Relaxed structures: Fm-3m TiN(100) on P6/mmm YSi2(10-10)

9 cells of TiN(100) on 5 of YSi2(10-10), with [01-1] along [1-21-6]; the film is strained by +1.3% and −1.0% in the plane and +0.2% along its normal. The learned potential PET-MAD placed the film on the substrate, for up to three pairs of terminations. DFT then relaxed up to 6 Å on each side of the interface, with the rest of the substrate held and the rest of the film rigid, and the same atoms of each slab alone.

The interface (54 N, 40 Si, 54 Ti and 20 Y atoms), relaxed in r2SCAN+rVV10:
168
Lattice="-7.9507 4.0667 0 -3.9753 -8.1334 0 0 0 40.32" pbc="T T F"
Si -9.938 -4.069 7.345
Si -5.963 -4.069 7.345
Si -1.988 -4.069 7.345
Si -5.963 -0.002 7.345
Si -1.988 -0.002 7.345
Y -7.95 -6.099 8.43
Y -3.975 -6.099 8.43
Y -7.95 -2.033 8.43
Y -3.975 -2.033 8.43
Y -7.95 2.034 8.43
Si -9.937 -4.069 9.622
Si -5.961 -4.069 9.622
Si -9.937 -0.002 9.622
Si -5.961 -0.002 9.622
Si -1.986 -0.002 9.622
Si -5.962 -6.104 10.823
Si -9.937 -2.037 10.823
Si -5.962 -2.037 10.823
Si -1.987 -2.037 10.823
Si -5.962 2.03 10.823
Y -7.952 -4.068 12.025
Y -3.976 -4.068 12.025
Y -7.952 -0.001 12.025
Y -3.976 -0.001 12.025
Y -0.001 -0.001 12.025
Si -5.963 -6.1 13.14
Si -9.938 -2.033 13.14
Si -5.963 -2.033 13.14
Si -1.988 -2.033 13.14
Si -5.963 2.033 13.14
Si -9.938 -4.067 14.313
Si -5.963 -4.067 14.313
Si -1.988 -4.067 14.313
Si -5.963 0 14.313
Si -1.988 0 14.313
Y -4.003 -6.106 15.413
Y -7.921 -2.026 15.412
Y -3.989 -2.007 15.469
Y -7.949 2.035 15.451
Y -3.961 2.008 15.469
Si -9.93 -4.204 16.614
Si -1.989 -3.924 16.613
Si -5.964 -4.065 16.656
Si -5.893 0.008 16.685
Si -2.054 -0.007 16.684
Si -9.934 -2.03 17.563
Si -6.016 -6.121 17.934
Si -5.91 -2.011 17.936
Si -2.032 -1.972 18.013
Si -5.912 1.977 18.01
Y -3.967 -4.158 18.799
Y -11.866 -4.007 18.788
Y -7.957 -3.975 18.811
Y -8.004 -0.049 18.791
Y -3.963 0.001 19.653
Si -9.938 -2.026 19.806
Si -6.317 -5.66 20.504
Si -5.576 -2.47 20.509
Si -1.458 -1.629 20.545
Si -6.459 1.631 20.544
N -3.955 0.002 22.245
Ti -3.346 -2.07 22.285
Ti -5.976 -0.625 22.304
Ti -1.934 0.629 22.3
Ti -4.564 2.074 22.281
N -3.941 -6.803 22.402
N -6.581 -5.388 22.393
Ti -4.531 -4.853 22.412
N -2.657 -4.081 22.385
N -9.227 -4.047 22.383
Ti -7.353 -3.276 22.414
N -5.303 -2.74 22.394
Ti -9.916 -2.031 22.42
N -1.272 -1.383 22.411
N -7.944 -1.325 22.402
Ti -8.671 0.576 22.42
N -6.637 1.388 22.412
Ti -7.189 3.496 22.418
Ti -6.598 -5.419 24.449
N -4.615 -4.753 24.441
N -7.269 -3.375 24.442
Ti -5.285 -2.711 24.45
N -3.301 -2.025 24.414
N -5.938 -0.665 24.416
Ti -3.954 0.003 24.431
N -8.598 0.676 24.445
N -1.97 0.67 24.415
N -4.608 2.031 24.413
N -7.261 3.396 24.445
Ti -3.97 -6.798 24.515
Ti -9.229 -4.083 24.515
Ti -2.656 -4.046 24.515
N -9.917 -2.031 24.469
Ti -1.309 -1.369 24.453
Ti -7.915 -1.33 24.515
Ti -6.599 1.375 24.453
N -3.956 -6.779 26.604
N -6.605 -5.425 26.571
Ti -4.615 -4.746 26.557
N -9.252 -4.066 26.602
N -2.632 -4.063 26.603
Ti -7.268 -3.383 26.557
N -5.278 -2.704 26.572
Ti -9.917 -2.031 26.577
Ti -3.294 -2.018 26.577
N -1.309 -1.353 26.572
N -7.928 -1.35 26.604
Ti -5.929 -0.669 26.572
N -3.954 0.003 26.566
Ti -8.593 0.679 26.561
Ti -1.979 0.674 26.572
N -6.599 1.359 26.572
Ti -4.614 2.023 26.577
Ti -7.266 3.392 26.561
Ti -3.955 -6.775 28.691
Ti -6.605 -5.419 28.691
N -4.615 -4.743 28.662
Ti -9.255 -4.063 28.691
Ti -2.63 -4.063 28.691
N -7.266 -3.388 28.662
Ti -5.28 -2.708 28.691
N -9.916 -2.032 28.662
N -3.29 -2.032 28.662
Ti -7.93 -1.352 28.691
Ti -1.304 -1.352 28.691
N -5.94 -0.676 28.662
Ti -3.955 0.003 28.691
N -8.591 0.679 28.662
N -1.965 0.679 28.662
Ti -6.605 1.359 28.691
N -4.615 2.035 28.662
N -7.265 3.39 28.662
N -3.953 -6.777 30.791
N -6.603 -5.422 30.791
Ti -4.617 -4.743 30.771
N -9.254 -4.066 30.791
N -2.628 -4.066 30.791
Ti -7.268 -3.388 30.771
N -5.278 -2.71 30.791
Ti -9.918 -2.032 30.771
Ti -3.292 -2.032 30.771
N -7.928 -1.355 30.791
N -1.303 -1.355 30.791
Ti -5.942 -0.676 30.771
N -3.953 0.001 30.791
Ti -8.593 0.679 30.771
Ti -1.967 0.679 30.771
N -6.603 1.356 30.791
Ti -4.617 2.035 30.771
Ti -7.268 3.39 30.771
Ti -3.953 -6.777 32.771
Ti -6.604 -5.421 32.771
Ti -9.254 -4.066 32.771
Ti -2.628 -4.066 32.771
Ti -5.278 -2.71 32.771
Ti -7.929 -1.355 32.771
Ti -1.303 -1.355 32.771
Ti -3.953 0.001 32.771
Ti -6.604 1.356 32.771
N -4.616 -4.742 32.952
N -7.266 -3.386 32.952
N -9.916 -2.03 32.952
N -3.29 -2.03 32.952
N -5.941 -0.675 32.952
N -8.591 0.681 32.952
N -1.965 0.681 32.952
N -4.615 2.036 32.952
N -7.266 3.392 32.952

The strained slab of Fm-3m TiN(100) alone (54 N and 54 Ti atoms), relaxed in r2SCAN+rVV10:
108
Lattice="-7.9507 4.0667 0 -3.9753 -8.1334 0 0 0 24" pbc="T T F"
N -3.947 -6.773 6.699
N -6.598 -5.418 6.699
N -9.248 -4.062 6.699
N -2.622 -4.062 6.699
N -5.272 -2.706 6.699
N -7.923 -1.351 6.699
N -1.297 -1.351 6.699
N -3.947 0.005 6.699
N -6.598 1.36 6.699
Ti -4.61 -4.74 6.868
Ti -7.26 -3.384 6.868
Ti -9.911 -2.029 6.868
Ti -3.285 -2.029 6.868
Ti -5.935 -0.673 6.868
Ti -8.585 0.682 6.868
Ti -1.96 0.682 6.868
Ti -4.61 2.038 6.868
Ti -7.26 3.393 6.868
N -4.61 -4.74 8.833
N -7.26 -3.384 8.833
N -9.91 -2.029 8.833
N -3.285 -2.028 8.833
N -5.935 -0.673 8.833
N -8.585 0.682 8.833
N -1.96 0.682 8.833
N -4.61 2.038 8.833
N -7.26 3.394 8.833
Ti -3.948 -6.773 8.895
Ti -6.598 -5.417 8.895
Ti -9.248 -4.062 8.895
Ti -2.622 -4.062 8.895
Ti -5.273 -2.707 8.895
Ti -7.923 -1.35 8.895
Ti -1.297 -1.351 8.895
Ti -3.948 0.005 8.895
Ti -6.598 1.36 8.895
Ti -4.61 -4.74 10.937
Ti -7.26 -3.384 10.937
Ti -9.91 -2.029 10.937
Ti -3.285 -2.029 10.937
Ti -5.935 -0.673 10.937
Ti -8.585 0.682 10.937
Ti -1.959 0.682 10.937
Ti -4.61 2.038 10.937
Ti -7.26 3.394 10.937
N -3.947 -6.773 10.983
N -6.598 -5.417 10.983
N -9.248 -4.062 10.983
N -2.622 -4.062 10.983
N -5.272 -2.706 10.983
N -7.923 -1.351 10.983
N -1.297 -1.351 10.983
N -3.947 0.005 10.983
N -6.598 1.36 10.983
N -4.609 -4.741 13.044
N -7.259 -3.385 13.044
N -9.909 -2.03 13.044
N -3.284 -2.03 13.044
N -5.934 -0.674 13.044
N -8.584 0.681 13.044
N -1.958 0.681 13.044
N -4.609 2.037 13.044
N -7.259 3.392 13.044
Ti -3.948 -6.772 13.074
Ti -6.598 -5.417 13.074
Ti -9.248 -4.061 13.074
Ti -2.623 -4.061 13.074
Ti -5.273 -2.706 13.074
Ti -7.923 -1.35 13.074
Ti -1.298 -1.35 13.074
Ti -3.948 0.005 13.074
Ti -6.598 1.361 13.074
N -3.946 -6.775 15.173
N -6.597 -5.419 15.173
Ti -4.611 -4.741 15.153
N -9.247 -4.064 15.173
N -2.621 -4.064 15.173
Ti -7.261 -3.385 15.153
N -5.271 -2.708 15.173
Ti -9.911 -2.03 15.153
Ti -3.285 -2.03 15.153
N -7.922 -1.353 15.173
N -1.296 -1.353 15.173
Ti -5.936 -0.674 15.153
N -3.946 0.003 15.173
Ti -8.586 0.681 15.153
Ti -1.96 0.681 15.153
N -6.596 1.358 15.173
Ti -4.611 2.037 15.153
Ti -7.261 3.392 15.153
Ti -3.947 -6.775 17.153
Ti -6.597 -5.419 17.153
Ti -9.247 -4.064 17.153
Ti -2.622 -4.064 17.153
Ti -5.272 -2.708 17.153
Ti -7.922 -1.353 17.153
Ti -1.296 -1.353 17.153
Ti -3.947 0.003 17.153
Ti -6.597 1.359 17.153
N -4.609 -4.739 17.334
N -7.259 -3.384 17.334
N -9.909 -2.028 17.334
N -3.284 -2.028 17.334
N -5.934 -0.673 17.334
N -8.584 0.683 17.334
N -1.958 0.683 17.334
N -4.609 2.038 17.334
N -7.259 3.394 17.334
